Relaxed point defects in Mg2SnGeP4 (I-4)

Each is one defect in a periodic cell, named by the atoms that it adds and removes. Nearby atoms may have rearranged, and its site needn't be the most stable one. Unless it was free, the lattice is the bulk crystal's, which may come from another functional.

Mg in place of one P atom (Ge6Mg13P23Sn6, charge -3), loosely relaxed in r2SCAN:
48
Lattice="2.9134 -8.7402 -5.5407 2.9134 8.7402 -5.5407 8.7402 -2.9134 5.5407" pbc="T T T"
Mg 5.731 -2.944 -8.332
P 4.161 1.508 -7.299
P 7.311 -1.364 -7.19
P 4.243 -4.445 -6.904
Sn 6.036 0.465 -5.994
Sn 5.844 -5.832 -5.497
Mg 8.552 -2.821 -5.543
Mg 2.968 -2.657 -5.531
Mg 2.978 2.811 -5.489
Sn 5.839 5.702 -5.501
Mg 8.293 2.255 -4.992
P 4.665 -1.132 -4.394
P 10.284 -1.539 -4.22
P 12.995 -4.291 -4.12
P 4.504 -7.39 -4.046
P 7.178 -4.284 -4.043
P 4.398 4.296 -4.02
Mg 6.249 0.408 -3.203
Ge 11.574 -2.905 -2.881
Mg 2.976 0.044 -2.875
Ge 5.975 3.001 -2.856
Ge 5.925 -8.807 -2.805
Ge 5.597 -2.956 -2.756
Mg 8.768 5.729 -2.789
Mg 8.643 -5.827 -2.699
Mg 3.04 -5.725 -2.715
Mg 9.077 0.026 -2.727
P 7.253 -1.43 -1.631
P 10.316 -10.131 -1.461
P 10.198 -4.207 -1.486
P 1.505 -1.548 -1.475
P 4.481 1.617 -1.462
P 7.147 4.394 -1.357
P 7.11 -7.39 -1.328
P 10.396 1.604 -1.268
P 4.554 -4.584 -0.994
Sn 8.816 -8.708 -0.005
Sn 8.538 -2.946 0.009
Mg 0.075 -0.03 0.005
Mg 5.858 0 -0.021
Sn 8.681 2.947 0.003
P 10.215 -7.101 1.44
P 7.244 -4.743 1.439
P 4.355 -1.43 1.402
P 10.047 -1.402 1.438
P 7.346 1.392 1.503
Ge 8.778 -5.819 2.8
Ge 8.759 0.008 2.78

Mg in place of one P atom (Ge6Mg13P23Sn6, charge +2, atomic moments summing to 0.5 μB), relaxed in r2SCAN:
48
Lattice="2.9134 -8.7402 -5.5407 2.9134 8.7402 -5.5407 8.7402 -2.9134 5.5407" pbc="T T T"
Mg 5.816 -2.991 -8.357
Ge 8.748 -0.053 -8.346
Mg 5.772 2.913 -8.339
P 7.391 -1.455 -7.118
P 4.271 -4.441 -6.965
P 4.29 1.326 -7.012
Sn 6.1 0.136 -5.709
Mg 2.95 2.915 -5.588
Sn 5.72 -5.804 -5.456
Mg 8.685 -2.904 -5.538
P 10.389 -1.638 -4.182
P 4.432 -7.412 -4.059
P 7.184 -4.304 -4.077
P 13.053 -4.333 -4.101
P 4.562 -1.438 -4.141
P 4.514 4.255 -4.147
Mg 5.98 0.315 -2.915
Ge 11.706 -2.973 -2.785
Ge 5.797 -2.944 -2.813
Mg 2.84 0.037 -2.803
Mg 8.696 -5.836 -2.716
Ge 5.844 3.038 -2.7
Mg 9.133 -0.292 -2.578
P 10.298 -10.079 -1.455
P 4.406 -4.266 -1.473
P 10.235 -4.233 -1.464
P 1.353 -1.532 -1.484
P 7.135 -1.495 -1.482
P 10.282 1.604 -1.471
P 7.158 -7.437 -1.432
P 4.417 1.639 -1.412
P 7.225 4.337 -1.408
Mg 5.863 -5.785 -0.102
Sn 8.777 -8.723 -0.012
Mg 11.646 -5.737 -0.008
Sn 2.896 -2.875 -0.033
Sn 8.75 -2.878 0.033
Sn 8.726 2.924 0.018
Mg 11.637 5.822 -0.011
Mg 5.792 0.072 0.132
P 10.11 -7.151 1.422
P 7.33 -4.434 1.439
P 4.281 -1.387 1.424
P 10.088 -1.291 1.425
P 7.377 1.416 1.494
Ge 8.742 -5.804 2.724
Mg 5.829 -2.865 2.787
Ge 8.731 0.035 2.79

Mg in place of one P atom (Ge6Mg13P23Sn6, charge +4, atomic moments summing to 0.4 μB), loosely relaxed in r2SCAN:
48
Lattice="2.9134 -8.7402 -5.5407 2.9134 8.7402 -5.5407 8.7402 -2.9134 5.5407" pbc="T T T"
Mg 5.805 -2.985 -8.389
P 7.436 -1.473 -7.114
P 4.287 1.338 -7.067
P 4.303 -4.439 -6.983
Sn 5.834 -0.148 -5.821
Mg 8.731 -2.929 -5.526
Sn 5.697 -5.775 -5.428
P 10.407 -1.637 -4.204
P 4.528 4.254 -4.205
P 4.435 -7.418 -4.08
P 7.202 -4.306 -4.081
P 13.054 -4.338 -4.128
P 4.477 -1.494 -4.088
Mg 5.939 0.25 -2.913
Ge 5.843 -8.74 -2.797
Mg 2.897 -5.812 -2.815
Ge 5.813 -2.973 -2.796
Ge 11.691 -2.999 -2.824
Mg 2.775 0.069 -2.802
Mg 8.697 -5.837 -2.699
Mg 9.16 -0.345 -2.555
Ge 5.621 3.279 -2.509
P 4.411 -4.264 -1.461
P 10.239 -4.223 -1.471
P 1.361 -1.533 -1.469
P 7.128 -1.504 -1.478
P 10.286 1.594 -1.5
P 7.301 4.295 -1.451
P 10.316 -10.062 -1.44
P 7.154 -7.423 -1.402
P 4.447 1.623 -1.423
Mg 11.597 -5.788 -0.052
Mg 5.989 -5.664 -0.133
Mg 11.663 -0.008 -0.072
Sn 8.792 -8.711 -0.013
Sn 8.779 -2.868 0.041
Sn 2.944 -2.819 -0.036
Sn 8.753 2.854 0.043
Mg 5.834 0.061 0.159
P 10.114 -7.163 1.44
P 10.087 -1.259 1.414
P 7.377 -4.392 1.477
P 4.287 -1.355 1.457
P 7.376 1.419 1.528
Ge 8.765 -5.8 2.731
Mg 5.867 -2.811 2.774
Ge 8.737 0.038 2.799
Mg 8.719 -2.92 5.514

Mg in place of one P atom (Ge6Mg13P23Sn6, charge -2, atomic moments summing to 0.3 μB), loosely relaxed in r2SCAN:
48
Lattice="2.9134 -8.7402 -5.5407 2.9134 8.7402 -5.5407 8.7402 -2.9134 5.5407" pbc="T T T"
Mg 5.761 -2.977 -8.369
P 7.354 -1.431 -7.189
P 4.218 1.408 -7.157
P 4.234 -4.434 -6.932
Sn 6.128 0.346 -5.919
Sn 5.837 5.783 -5.551
Sn 5.803 -5.818 -5.511
Mg 8.617 -2.841 -5.531
Mg 2.908 -2.734 -5.52
Mg 2.971 2.801 -5.465
Mg 8.345 2.452 -5.163
P 4.629 -1.297 -4.26
P 10.31 -1.564 -4.174
P 4.491 -7.409 -4.065
P 7.179 -4.276 -4.055
P 13.001 -4.295 -4.093
P 4.472 4.3 -4.083
Mg 6.139 0.44 -3.148
Ge 6.05 3.045 -2.874
Ge 5.914 -8.817 -2.82
Ge 5.758 -2.877 -2.779
Ge 11.602 -2.925 -2.82
Mg 2.924 0.042 -2.818
Mg 9.054 0.036 -2.773
Mg 8.79 5.748 -2.795
Mg 2.981 -5.789 -2.742
Mg 8.652 -5.815 -2.673
Ge 11.653 2.856 -2.714
P 7.253 -1.339 -1.642
P 10.302 -10.112 -1.466
P 1.425 -1.549 -1.478
P 4.486 1.674 -1.484
P 7.102 -7.406 -1.35
P 10.197 -4.208 -1.444
P 7.192 4.407 -1.352
P 10.352 1.549 -1.252
P 4.543 -4.396 -1.246
Sn 8.785 -8.729 -0.004
Sn 8.503 -2.946 0.022
Mg 0.024 -0.023 0.003
Mg 5.841 0.063 -0.017
Sn 8.69 2.945 0.029
P 4.37 -1.41 1.384
P 10.037 -1.417 1.444
P 10.17 -7.162 1.457
P 7.258 -4.754 1.48
P 7.336 1.408 1.514
Ge 8.75 0.007 2.77

Ge in place of one Mg atom (Ge7Mg11P24Sn6, charge +2), relaxed in r2SCAN:
48
Lattice="2.9134 -8.7402 -5.5407 2.9134 8.7402 -5.5407 8.7402 -2.9134 5.5407" pbc="T T T"
Mg 5.865 -2.928 -8.29
Ge 8.706 -0.082 -8.299
Mg 5.765 2.949 -8.319
P 4.274 -4.476 -6.998
P 4.303 1.377 -6.983
P 7.349 -1.386 -6.941
Sn 5.823 -5.835 -5.589
Mg 2.93 2.93 -5.551
Mg 8.708 -2.968 -5.502
Sn 5.813 0.006 -5.515
Sn 11.616 0.018 -5.49
Sn 5.825 5.827 -5.473
P 13.112 -4.227 -4.152
P 4.366 -7.435 -4.148
P 7.133 -4.343 -4.056
P 10.284 -1.559 -4.093
P 4.441 -1.549 -4.089
P 7.199 1.546 -4.097
P 4.463 4.273 -4.067
Mg 8.752 -5.845 -2.786
Ge 5.797 -2.914 -2.778
Ge 11.687 -2.853 -2.78
Mg 2.94 0.036 -2.78
Mg 8.721 -0.008 -2.777
Ge 5.843 2.897 -2.774
Ge 11.579 2.96 -2.789
Mg 8.727 5.776 -2.765
P 7.186 -7.406 -1.494
P 10.327 -4.28 -1.519
P 4.396 -4.241 -1.467
P 7.191 -1.574 -1.467
P 10.294 1.55 -1.472
P 10.344 -10.179 -1.375
P 1.308 -1.455 -1.385
P 4.476 1.544 -1.443
P 7.188 4.256 -1.424
Sn 8.775 -2.914 -0.057
Mg 5.802 -5.822 -0.039
Mg 11.65 -5.814 -0.023
Mg 5.863 0.002 -0.002
Sn 8.757 2.885 -0.038
Ge 11.65 5.822 0.002
P 7.368 -4.424 1.392
P 10.137 -1.39 1.416
P 10.081 -7.132 1.454
P 4.297 -1.359 1.468
P 7.424 1.354 1.481
Ge 8.814 -0.043 2.753

Ge in place of one Sn atom (Ge7Mg12P24Sn5, charge -2), relaxed in r2SCAN:
48
Lattice="2.9134 -8.7402 -5.5407 2.9134 8.7402 -5.5407 8.7402 -2.9134 5.5407" pbc="T T T"
Ge 8.866 -0.199 -8.378
Mg 5.906 -2.753 -8.172
Mg 5.878 2.713 -8.228
P 4.296 -4.416 -6.999
P 7.253 -1.072 -6.813
P 4.297 1.274 -6.8
Mg 8.643 -2.793 -5.608
Mg 8.691 2.742 -5.589
Mg 2.923 -8.702 -5.509
Sn 5.802 -5.808 -5.511
Mg 2.919 -2.933 -5.455
Mg 2.908 2.953 -5.516
Ge 5.634 -0.143 -5.372
P 6.977 1.472 -4.175
P 4.561 -7.428 -4.09
P 7.183 -4.243 -4.117
P 13.032 -4.243 -4.051
P 10.321 -1.559 -4.108
P 4.444 4.399 -4.064
P 4.306 -1.513 -3.886
Mg 8.697 0.019 -2.919
Mg 8.733 -5.809 -2.808
Ge 5.785 -2.923 -2.773
Ge 11.672 2.862 -2.78
Ge 5.8 2.953 -2.82
Ge 11.669 -2.895 -2.7
Mg 2.828 0.043 -2.624
P 7.293 -1.595 -1.556
P 10.308 -10.096 -1.486
P 7.264 -7.408 -1.52
P 4.475 -4.354 -1.471
P 10.224 1.542 -1.488
P 4.444 1.632 -1.456
P 7.176 4.344 -1.477
P 10.294 -4.311 -1.429
P 1.308 -1.596 -1.388
Mg 5.943 0.037 -0.202
Sn 8.763 -8.744 -0.019
Sn 2.99 -2.926 -0.045
Sn 8.737 -2.942 -0.007
Sn 8.747 2.991 -0.02
P 4.519 -1.409 1.192
P 7.376 -4.556 1.403
P 7.386 1.404 1.391
P 10.151 -7.306 1.524
P 10.086 -1.367 1.463
Mg 5.871 -2.931 2.678
Ge 8.739 0.048 2.746

Sn in place of one Mg atom (Ge12Mg23P48Sn13, charge +2), relaxed in r2SCAN:
96
Lattice="-8.7402 -8.7402 -5.5407 8.7402 -8.7402 -5.5407 5.8268 -5.8268 11.0814" pbc="T T T"
P 1.546 -16.083 -9.616
Mg -0.036 -14.515 -8.263
P 1.527 -18.851 -6.967
P -4.308 -12.995 -7.001
P 1.559 -13.014 -6.98
Sn 5.803 -11.679 -5.604
Sn 0.001 -17.474 -5.507
Mg 2.922 -14.556 -5.518
Mg -2.927 -14.544 -5.53
Sn 0 -11.654 -5.535
Mg -2.885 -8.729 -5.534
Mg 2.892 -8.744 -5.535
P 4.462 -19.053 -4.072
P 1.369 -15.932 -4.08
P -1.351 -13.2 -4.094
P 4.491 -13.168 -4.079
P -4.458 -10.095 -4.089
P 1.356 -10.114 -4.086
P 7.194 -10.132 -4.075
P -1.347 -7.36 -4.08
P 4.457 -7.376 -4.085
Mg 2.928 -17.473 -2.766
Ge 0.004 -14.564 -2.767
Ge 5.834 -14.569 -2.767
Mg -2.897 -11.663 -2.769
Mg 2.911 -11.642 -2.765
Ge 0.002 -8.743 -2.768
Mg -2.918 -5.855 -2.765
Mg 2.887 -5.821 -2.763
Mg 8.778 -11.702 -2.726
Ge -5.828 -8.797 -2.738
Ge 5.827 -8.681 -2.737
P 4.435 -21.76 -1.466
P -1.36 -15.933 -1.456
P 4.461 -15.92 -1.451
P 1.373 -13.205 -1.457
P -1.372 -10.1 -1.453
P 4.491 -10.1 -1.463
P 1.378 -7.394 -1.453
P -1.355 -4.286 -1.451
P 7.189 -13.207 -1.444
P -4.488 -7.393 -1.447
P 7.209 -7.362 -1.428
Mg 0.013 -17.483 -0.015
Mg 5.826 -17.46 0.001
Sn 2.915 -14.557 -0.006
Sn 8.745 -14.568 -0.003
Mg 5.832 -11.655 0.014
Mg 0.017 -11.645 -0.015
Sn -2.921 -8.762 0
Sn 2.927 -8.743 -0.004
Mg 0.007 -5.858 -0.002
Sn 0.001 0 0.001
Sn 2.892 -20.367 0.062
Sn 2.938 -2.94 0.064
P 1.558 -16.119 1.439
P -1.54 -13.042 1.426
P 1.567 -10.287 1.441
P -1.572 -7.203 1.439
P 4.277 -7.196 1.443
P 4.275 -18.828 1.463
P 7.379 -16.1 1.45
P 4.277 -13.028 1.451
P 10.092 -13.016 1.454
P 7.382 -10.284 1.464
P 1.546 -4.478 1.454
Mg 11.606 -14.605 2.729
Mg 0.055 -14.528 2.726
Ge -2.854 -11.655 2.739
Mg 0.01 -8.734 2.744
Ge 2.909 -17.456 2.785
Ge 8.721 -17.482 2.761
Mg 5.829 -14.557 2.782
Ge 8.737 -11.655 2.782
Ge 2.933 -11.644 2.76
Mg 5.824 -8.738 2.772
Ge 2.921 -5.844 2.775
P 4.288 -16.117 4.097
P 10.09 -16.116 4.083
P 1.57 -13.017 4.086
P 7.374 -13.001 4.107
P -1.551 -10.284 4.085
P 4.282 -10.288 4.095
P 10.14 -10.309 4.083
P 1.54 -7.191 4.09
P 4.28 -4.466 4.078
Sn 0.03 -11.631 5.477
Sn 5.824 -11.639 5.547
Mg 2.892 -8.76 5.536
Sn 5.828 -5.832 5.507
Mg 2.917 -2.934 5.546
P 1.341 -10.14 7.008
P 7.185 -10.075 7.002
P 4.453 -7.359 6.971
Ge 5.773 -8.736 8.288
P 7.228 -7.369 9.619
